Relaxed structures from a DFT study of atomic H adsorbed on Al/Ni-terminated NiAl(110) precovered with 8.5 CO per nm²

They can include metastable forms and reference structures, such as a clean host or a free molecule. Learned potentials proposed many of the starting structures, and made any amorphous part.

A slab (Al32C8HNi32O8), relaxed in rev-vdW-DF2 with the first 32 atoms held:
81
Lattice="9.9787 0 0 -3.3262 9.408 0 0 0 22.5" pbc="T T F"
Ni 0 0 6
Al 2.495 0 6
Ni 4.989 0 6
Al 7.484 0 6
Al -0.832 2.352 6
Ni 1.663 2.352 6
Al 4.158 2.352 6
Ni 6.652 2.352 6
Ni -1.663 4.704 6
Al 0.832 4.704 6
Ni 3.326 4.704 6
Al 5.821 4.704 6
Al -2.495 7.056 6
Ni 0 7.056 6
Al 2.495 7.056 6
Ni 4.989 7.056 6
Al 0.832 1.176 8.037
Ni 3.326 1.176 8.037
Al 5.821 1.176 8.037
Ni 8.316 1.176 8.037
Ni 0 3.528 8.037
Al 2.495 3.528 8.037
Ni 4.989 3.528 8.037
Al 7.484 3.528 8.037
Al -0.832 5.88 8.037
Ni 1.663 5.88 8.037
Al 4.158 5.88 8.037
Ni 6.653 5.88 8.037
Ni -1.663 8.232 8.037
Al 0.832 8.232 8.037
Ni 3.326 8.232 8.037
Al 5.821 8.232 8.037
Ni 5.032 0.011 10.03
Ni 8.317 4.661 10.043
Ni -3.257 9.359 9.985
Al 7.518 0.033 10.125
Ni 1.633 2.33 10.079
Al 9.125 2.308 10.12
Al 4.135 2.35 10.079
Ni 6.62 2.369 10.058
Al 0.829 4.692 10.073
Ni 3.329 4.703 10.074
Al 5.815 4.723 10.077
Al -2.474 7.025 10.071
Ni 0.015 7.052 10.101
Al 2.508 7.064 10.076
Ni 5.003 7.089 10.076
Al -0.795 9.403 10.073
Al 0.792 1.122 12.04
Al 2.465 3.538 12.049
Al 4.147 5.901 12.049
Al 5.864 8.28 12.041
Al 5.77 1.186 12.061
Al 7.453 3.561 12.059
Al -0.834 5.821 12.054
Ni -1.565 8.166 12.136
Al 0.89 8.265 12.057
Ni 3.263 1.191 12.242
Ni -0.008 3.473 12.203
Ni 4.944 3.555 12.171
Ni 1.649 5.897 12.198
Ni 6.633 5.923 12.233
Ni 3.383 8.249 12.213
Ni 8.203 1.247 12.569
H 9.424 0.395 13.211
C 4.826 3.642 13.937
C -1.399 8.05 13.898
C 3.116 1.283 14.006
C 0.109 3.359 13.968
C 1.577 5.943 13.968
C 6.526 6.006 13.999
C 3.546 8.167 13.977
C 7.56 1.701 14.159
O -1.284 7.972 15.045
O 0.174 3.26 15.117
O 4.734 3.706 15.086
O 1.529 5.977 15.121
O 6.458 6.069 15.149
O 3.67 8.133 15.125
O 3.016 1.338 15.154
O 7.256 1.913 15.251

A slab (Al32C8HNi32O8), relaxed in rev-vdW-DF2 with the first 32 atoms held:
81
Lattice="9.9787 0 0 -3.3262 9.408 0 0 0 22.5" pbc="T T F"
Ni 0 0 6
Al 2.495 0 6
Ni 4.989 0 6
Al 7.484 0 6
Al -0.832 2.352 6
Ni 1.663 2.352 6
Al 4.158 2.352 6
Ni 6.652 2.352 6
Ni -1.663 4.704 6
Al 0.832 4.704 6
Ni 3.326 4.704 6
Al 5.821 4.704 6
Al -2.495 7.056 6
Ni 0 7.056 6
Al 2.495 7.056 6
Ni 4.989 7.056 6
Al 0.832 1.176 8.037
Ni 3.326 1.176 8.037
Al 5.821 1.176 8.037
Ni 8.316 1.176 8.037
Ni 0 3.528 8.037
Al 2.495 3.528 8.037
Ni 4.989 3.528 8.037
Al 7.484 3.528 8.037
Al -0.832 5.88 8.037
Ni 1.663 5.88 8.037
Al 4.158 5.88 8.037
Ni 6.653 5.88 8.037
Ni -1.663 8.232 8.037
Al 0.832 8.232 8.037
Ni 3.326 8.232 8.037
Al 5.821 8.232 8.037
Ni 1.665 2.354 10.03
Ni 6.627 2.373 10.036
Ni 0.028 7.039 10.037
Ni 0.008 0.011 10.07
Al 7.503 0.008 10.055
Al 4.138 2.344 10.061
Al -0.833 2.354 10.074
Al 0.831 4.682 10.061
Al 5.806 4.711 10.08
Ni 8.296 4.713 10.065
Al 2.506 7.045 10.08
Al -2.493 7.076 10.055
Al -0.828 9.407 10.073
Ni 1.68 9.394 10.065
Ni 3.345 4.73 10.176
Ni 4.96 7.014 10.162
Al 5.843 1.191 12.023
Al 7.484 3.498 12.034
Al -0.824 5.903 12.023
Al 0.806 8.221 12.033
Al 5.818 8.225 12.047
Al 0.857 1.208 12.053
Al 2.476 3.5 12.071
Ni 4.998 3.456 12.126
Ni 1.593 5.864 12.126
Ni 6.754 5.865 12.109
Ni 3.28 8.323 12.109
Ni 3.347 1.144 12.216
Ni 8.368 1.16 12.21
Ni -0.035 3.534 12.216
Ni -1.691 8.272 12.208
Al 4.16 5.883 12.321
C 5.079 3.452 13.9
C 6.89 5.725 13.875
C 1.561 5.941 13.9
H 4.209 5.953 13.925
C 3.103 8.406 13.875
C 8.51 1.016 13.971
C 3.45 1.058 13.982
C -0.149 3.6 13.982
C -1.863 8.35 13.971
O 7.021 5.642 15.018
O 2.981 8.503 15.018
O 8.61 0.922 15.117
O 3.509 0.993 15.132
O 5.139 3.404 15.051
O -0.228 3.634 15.133
O 1.494 5.982 15.05
O -1.976 8.408 15.118

A slab (Al32C8HNi32O8), relaxed in rev-vdW-DF2 with the first 32 atoms held:
81
Lattice="9.9787 0 0 -3.3262 9.408 0 0 0 22.5" pbc="T T F"
Ni 0 0 6
Al 2.495 0 6
Ni 4.989 0 6
Al 7.484 0 6
Al -0.832 2.352 6
Ni 1.663 2.352 6
Al 4.158 2.352 6
Ni 6.652 2.352 6
Ni -1.663 4.704 6
Al 0.832 4.704 6
Ni 3.326 4.704 6
Al 5.821 4.704 6
Al -2.495 7.056 6
Ni 0 7.056 6
Al 2.495 7.056 6
Ni 4.989 7.056 6
Al 0.832 1.176 8.037
Ni 3.326 1.176 8.037
Al 5.821 1.176 8.037
Ni 8.316 1.176 8.037
Ni 0 3.528 8.037
Al 2.495 3.528 8.037
Ni 4.989 3.528 8.037
Al 7.484 3.528 8.037
Al -0.832 5.88 8.037
Ni 1.663 5.88 8.037
Al 4.158 5.88 8.037
Ni 6.653 5.88 8.037
Ni -1.663 8.232 8.037
Al 0.832 8.232 8.037
Ni 3.326 8.232 8.037
Al 5.821 8.232 8.037
Ni 6.654 2.308 10.036
Ni 5.057 7.008 9.985
Ni 0.042 7.069 10.036
Al 2.471 0 10.079
Ni 4.957 0.023 10.057
Al 9.143 2.339 10.074
Ni 1.663 2.352 10.074
Al 4.15 2.374 10.079
Ni -1.652 4.696 10.101
Al 0.842 4.712 10.074
Ni 3.337 4.74 10.078
Al 5.838 4.673 10.073
Al -2.46 7.05 10.073
Al 2.527 7.092 10.122
Al 4.135 9.365 10.122
Ni 6.622 9.386 10.078
Al 0.801 1.185 12.048
Al 2.477 3.553 12.049
Al 4.196 5.934 12.041
Al 5.782 8.178 12.04
Al 5.788 1.217 12.06
Al 7.473 3.466 12.055
Ni 6.748 5.812 12.137
Al -0.777 5.911 12.055
Al 0.782 8.249 12.06
Ni 8.309 1.121 12.207
Ni 3.28 1.208 12.173
Ni -0.021 3.542 12.196
Ni 4.957 3.58 12.239
Ni 1.713 5.904 12.207
Ni -1.724 8.245 12.239
Ni 3.214 8.312 12.57
H 4.431 7.452 13.211
C 3.16 1.293 13.938
C 6.932 5.682 13.896
C 8.428 1.006 13.972
C -0.087 3.588 13.966
C 4.828 3.687 14.003
C 1.861 5.829 13.972
C -1.872 8.333 14.002
C 2.571 8.765 14.159
O 7.06 5.592 15.041
O 8.493 0.906 15.121
O 3.068 1.358 15.087
O -0.132 3.62 15.119
O 1.976 5.799 15.121
O 4.746 3.764 15.151
O -1.975 8.386 15.151
O 2.264 8.98 15.251

A slab (Al32C8HNi32O8), relaxed in rev-vdW-DF2 with the first 32 atoms held:
81
Lattice="9.9787 0 0 -3.3262 9.408 0 0 0 22.5" pbc="T T F"
Ni 0 0 6
Al 2.495 0 6
Ni 4.989 0 6
Al 7.484 0 6
Al -0.832 2.352 6
Ni 1.663 2.352 6
Al 4.158 2.352 6
Ni 6.652 2.352 6
Ni -1.663 4.704 6
Al 0.832 4.704 6
Ni 3.326 4.704 6
Al 5.821 4.704 6
Al -2.495 7.056 6
Ni 0 7.056 6
Al 2.495 7.056 6
Ni 4.989 7.056 6
Al 0.832 1.176 8.037
Ni 3.326 1.176 8.037
Al 5.821 1.176 8.037
Ni 8.316 1.176 8.037
Ni 0 3.528 8.037
Al 2.495 3.528 8.037
Ni 4.989 3.528 8.037
Al 7.484 3.528 8.037
Al -0.832 5.88 8.037
Ni 1.663 5.88 8.037
Al 4.158 5.88 8.037
Ni 6.653 5.88 8.037
Ni -1.663 8.232 8.037
Al 0.832 8.232 8.037
Ni 3.326 8.232 8.037
Al 5.821 8.232 8.037
Ni 6.649 2.397 10.039
Ni -0.043 7.045 10.04
Ni 4.918 7.107 9.985
Ni 4.975 0.011 10.1
Al 7.463 0.034 10.072
Al 9.152 2.332 10.078
Ni 1.659 2.355 10.076
Al 4.159 2.368 10.074
Ni -1.635 4.683 10.054
Al 0.851 4.706 10.077
Ni 3.353 4.729 10.076
Al 5.84 4.75 10.123
Al 7.447 7.022 10.123
Al 2.456 7.065 10.072
Al -0.846 9.402 10.074
Ni 6.638 9.374 10.076
Al 0.84 1.153 12.048
Al 2.518 3.529 12.048
Al 4.188 5.939 12.041
Al 5.776 8.183 12.041
Al 5.821 1.242 12.056
Al 7.508 3.496 12.059
Al -0.794 5.867 12.059
Al 0.77 8.211 12.056
Ni 3.225 8.304 12.136
Ni 8.335 1.133 12.236
Ni 3.336 1.17 12.197
Ni 0.04 3.499 12.169
Ni 4.988 3.59 12.208
Ni 1.708 5.878 12.235
Ni -1.721 8.212 12.207
Ni 6.753 5.808 12.583
H 5.535 6.671 13.218
C 0.169 3.408 13.934
C 3.063 8.419 13.898
C 8.45 1.044 14.002
C 3.396 1.128 13.966
C 4.864 3.71 13.972
C 1.824 5.802 14.001
C -1.871 8.286 13.972
C 7.402 5.349 14.169
O 2.952 8.498 15.045
O 3.437 1.099 15.12
O 0.268 3.338 15.082
O 4.796 3.814 15.121
O -1.987 8.314 15.121
O 8.522 0.98 15.152
O 1.905 5.757 15.152
O 7.718 5.125 15.256

A slab (Al32C8Ni32O8), relaxed in rev-vdW-DF2 with the first 32 atoms held:
80
Lattice="9.9787 0 0 -3.3262 9.408 0 0 0 22.5" pbc="T T F"
Ni 0 0 6
Al 2.495 0 6
Ni 4.989 0 6
Al 7.484 0 6
Al -0.832 2.352 6
Ni 1.663 2.352 6
Al 4.158 2.352 6
Ni 6.652 2.352 6
Ni -1.663 4.704 6
Al 0.832 4.704 6
Ni 3.326 4.704 6
Al 5.821 4.704 6
Al -2.495 7.056 6
Ni 0 7.056 6
Al 2.495 7.056 6
Ni 4.989 7.056 6
Al 0.832 1.176 8.037
Ni 3.326 1.176 8.037
Al 5.821 1.176 8.037
Ni 8.316 1.176 8.037
Ni 0 3.528 8.037
Al 2.495 3.528 8.037
Ni 4.989 3.528 8.037
Al 7.484 3.528 8.037
Al -0.832 5.88 8.037
Ni 1.663 5.88 8.037
Al 4.158 5.88 8.037
Ni 6.653 5.88 8.037
Ni -1.663 8.232 8.037
Al 0.832 8.232 8.037
Ni 3.326 8.232 8.037
Al 5.821 8.232 8.037
Ni 1.664 2.351 10.027
Ni 6.654 2.351 10.03
Ni 0.001 7.055 10.03
Ni 4.991 7.055 10.032
Ni 0.004 0 10.084
Al 4.16 2.349 10.084
Al -0.829 2.35 10.084
Ni -1.661 4.702 10.084
Al 0.834 4.702 10.084
Ni 3.328 4.7 10.084
Al 5.823 4.702 10.083
Al -2.492 7.054 10.083
Al 2.497 7.053 10.083
Al -0.828 9.407 10.084
Ni 1.667 9.406 10.084
Al 4.162 9.407 10.083
Al 0.862 1.204 12.059
Al 5.852 1.201 12.058
Al 2.478 3.49 12.059
Al 7.467 3.493 12.058
Al -0.804 5.908 12.058
Al 4.185 5.904 12.057
Al 0.819 8.194 12.058
Al 5.808 8.198 12.057
Ni 3.377 1.14 12.218
Ni 8.364 1.144 12.216
Ni 4.957 3.549 12.214
Ni -0.035 3.552 12.216
Ni 1.709 5.845 12.216
Ni 6.697 5.849 12.214
Ni -1.693 8.256 12.214
Ni 3.299 8.252 12.212
C 3.555 1.014 13.976
C 8.529 1.03 13.976
C -0.199 3.669 13.976
C 4.801 3.656 13.975
C 1.87 5.729 13.976
C 6.849 5.741 13.976
C 3.161 8.349 13.976
C -1.845 8.366 13.975
O 3.676 0.929 15.121
O 8.64 0.955 15.122
O -0.309 3.746 15.122
O 4.697 3.727 15.123
O 1.978 5.649 15.123
O 6.95 5.669 15.123
O -1.946 8.44 15.123
O 3.071 8.413 15.125
